Relaxed surfaces of Zn2LiGaO4 (I-4)

Miller indices refer to the conventional cell with roughly a = 4.5 Å, c = 9.0 Å. A slab's termination, or an adsorbate's site, needn't be the most stable one. Unless it was free, the lattice is the bulk crystal's, which may come from another functional.

A (102) slab (7 Ga, 7 Li, 28 O and 14 Zn atoms), relaxed in r2SCAN+rVV10 with the first 24 atoms held:
56
Lattice="4.4562 0 0 0 12.6231 0 0 0 23.6499" pbc="T T F"
Zn 0 0.009 10.243
O 3.387 1.652 10.23
Ga 0 3.165 10.243
O 3.397 4.686 10.249
Li 0 6.321 10.243
Zn 0 9.477 10.243
O 3.287 11.06 10.186
O 3.298 7.886 10.308
Zn 2.228 1.592 11.821
O 1.059 3.175 11.764
Zn 2.228 4.748 11.821
O 1.158 6.391 11.808
Ga 2.228 7.904 11.821
O 1.169 9.424 11.827
Li 2.228 11.059 11.821
O 1.07 0.001 11.886
O 3.287 7.914 13.342
Ga 0 0.019 13.399
O 3.397 1.539 13.404
Li 0 3.175 13.399
Zn 0 6.33 13.399
Zn 0 9.486 13.399
O 3.387 11.129 13.386
O 3.298 4.74 13.464
O 3.299 1.57 6.97
O 3.461 4.798 7.082
O 3.476 7.886 7.096
Li 4.374 9.516 7.126
Zn 4.249 3.069 7.245
O 3.313 10.988 7.176
Zn 4.201 0.003 7.28
Ga 4.271 6.358 7.378
Li 2.198 1.556 8.553
O 1.154 6.329 8.592
Zn 2.261 7.992 8.612
Ga 2.23 11.051 8.626
O 1.068 3.166 8.713
Zn 2.23 4.698 8.66
O 1.14 9.542 8.651
O 1.16 12.57 8.653
O 1.037 0.018 14.93
O 1.175 3.227 14.973
Ga 2.224 4.723 14.986
O 1.199 6.272 14.99
Li 2.211 7.896 15.031
Zn 2.234 11.132 15.023
Zn 2.26 1.542 15.078
O 1.113 9.464 15.054
Zn 4.258 3.043 16.324
Zn 4.282 6.354 16.34
Ga 4.232 9.511 16.298
O 3.351 4.74 16.457
Li 4.348 0.019 16.555
O 3.342 1.515 16.63
O 3.44 7.964 16.607
O 3.41 11.032 16.567

A (100) slab (5 Ga, 5 Li, 20 O and 10 Zn atoms), relaxed in r2SCAN+rVV10:
40
Lattice="4.4562 0 0 0 8.9392 0 0 0 25.1118" pbc="T T F"
O 1.197 0.921 6.996
O 2.547 6.958 7.29
Ga 2.084 8.644 7.94
Zn 0.232 2.013 8.091
Zn 2.018 5.325 8.128
Li 4.202 6.918 8.211
O 1.01 3.736 8.831
O 3.277 0.952 8.985
O 1.058 7.814 9.329
O 3.408 5.661 9.449
Li 2.312 2.199 10.116
Zn 4.402 0.076 10.333
Ga 0.027 4.467 10.279
Zn 2.191 6.779 10.527
O 3.421 3.308 11.264
O 1.202 1.205 11.409
O 1.087 5.438 11.45
O 3.32 7.951 11.584
Ga 2.238 0.153 12.543
Zn 0.009 2.259 12.543
Zn 2.238 4.305 12.543
Li 0.009 6.688 12.543
O 1.155 7.951 13.502
O 3.388 5.438 13.636
O 3.273 1.205 13.677
O 1.054 3.308 13.822
Zn 2.285 6.779 14.559
Zn 0.073 0.076 14.753
Ga 4.448 4.467 14.807
Li 2.163 2.199 14.971
O 1.067 5.661 15.637
O 3.417 7.814 15.757
O 1.198 0.952 16.101
O 3.465 3.736 16.255
Li 0.273 6.918 16.875
Zn 4.243 2.013 16.996
Zn 2.457 5.325 16.958
Ga 2.391 8.644 17.146
O 1.928 6.958 17.796
O 3.278 0.921 18.09

A (102) slab (11 Ga, 11 Li, 44 O and 22 Zn atoms), relaxed in r2SCAN+rVV10 with the first 26 atoms held:
88
Lattice="4.4562 0 0 0 12.6231 0 0 0 29.9615" pbc="T T F"
O 1.07 0.001 11.886
O 3.287 7.914 13.342
Ga 0 0.019 13.399
O 3.397 1.539 13.404
Li 0 3.175 13.399
Zn 0 6.33 13.399
Zn 0 9.486 13.399
O 3.387 11.129 13.386
O 3.298 4.74 13.464
O 1.059 0.029 14.919
Zn 2.228 1.602 14.977
O 1.158 3.244 14.964
Ga 2.228 4.757 14.977
O 1.169 6.278 14.982
Li 2.228 7.913 14.977
O 1.07 9.478 15.042
Zn 2.228 11.069 14.977
O 3.287 4.767 16.497
O 3.387 7.983 16.542
Li 0 0.028 16.555
O 3.298 1.593 16.62
Zn 0 3.184 16.555
Zn 0 6.34 16.555
Ga 0 9.496 16.555
O 3.397 11.016 16.56
O 1.059 9.506 18.075
O 3.299 1.576 6.966
O 3.461 4.797 7.098
O 3.471 7.88 7.105
Li 4.362 9.508 7.128
O 3.308 10.987 7.179
Zn 4.19 0.005 7.272
Zn 4.251 3.072 7.261
Ga 4.267 6.355 7.408
Li 2.192 1.558 8.543
O 1.156 6.326 8.615
Zn 2.25 7.991 8.615
Ga 2.212 11.05 8.619
O 1.075 3.158 8.726
Zn 2.233 4.696 8.681
O 1.124 9.544 8.653
O 1.148 12.57 8.652
O 3.385 1.654 10.214
O 3.431 4.691 10.246
Zn 4.433 9.506 10.244
O 3.246 11.066 10.196
Zn 4.449 12.611 10.24
Ga 0.012 3.146 10.262
Li 0.028 6.337 10.307
O 3.302 7.878 10.297
Zn 2.239 1.575 11.809
O 1.078 3.173 11.767
Zn 2.244 4.747 11.819
O 1.176 6.387 11.821
Ga 2.235 7.911 11.813
O 1.161 9.418 11.823
Li 2.218 11.057 11.819
O 1.172 0.101 18.117
Ga 2.244 1.612 18.142
O 1.185 3.13 18.128
Li 2.228 4.781 18.143
Zn 2.224 7.914 18.146
Zn 2.23 11.067 18.129
O 1.052 6.329 18.208
Zn 0.004 0.026 19.68
O 3.304 1.626 19.672
Zn 0.012 3.22 19.671
O 3.377 4.831 19.713
Ga 4.434 6.364 19.727
O 3.363 7.869 19.731
Li 4.451 9.477 19.695
O 3.3 11.071 19.77
Li 2.204 1.604 21.339
O 1.104 3.176 21.349
Zn 2.217 4.84 21.346
O 1.023 6.353 21.25
O 1.165 9.559 21.281
Ga 2.219 11.056 21.286
O 1.194 12.602 21.288
Zn 2.239 7.878 21.418
Zn 4.276 0.063 22.634
Ga 4.223 3.215 22.591
Zn 4.249 9.382 22.634
O 3.34 11.074 22.762
O 3.433 1.671 22.911
O 3.403 4.737 22.879
Li 4.335 6.347 22.879
O 3.34 7.85 22.953
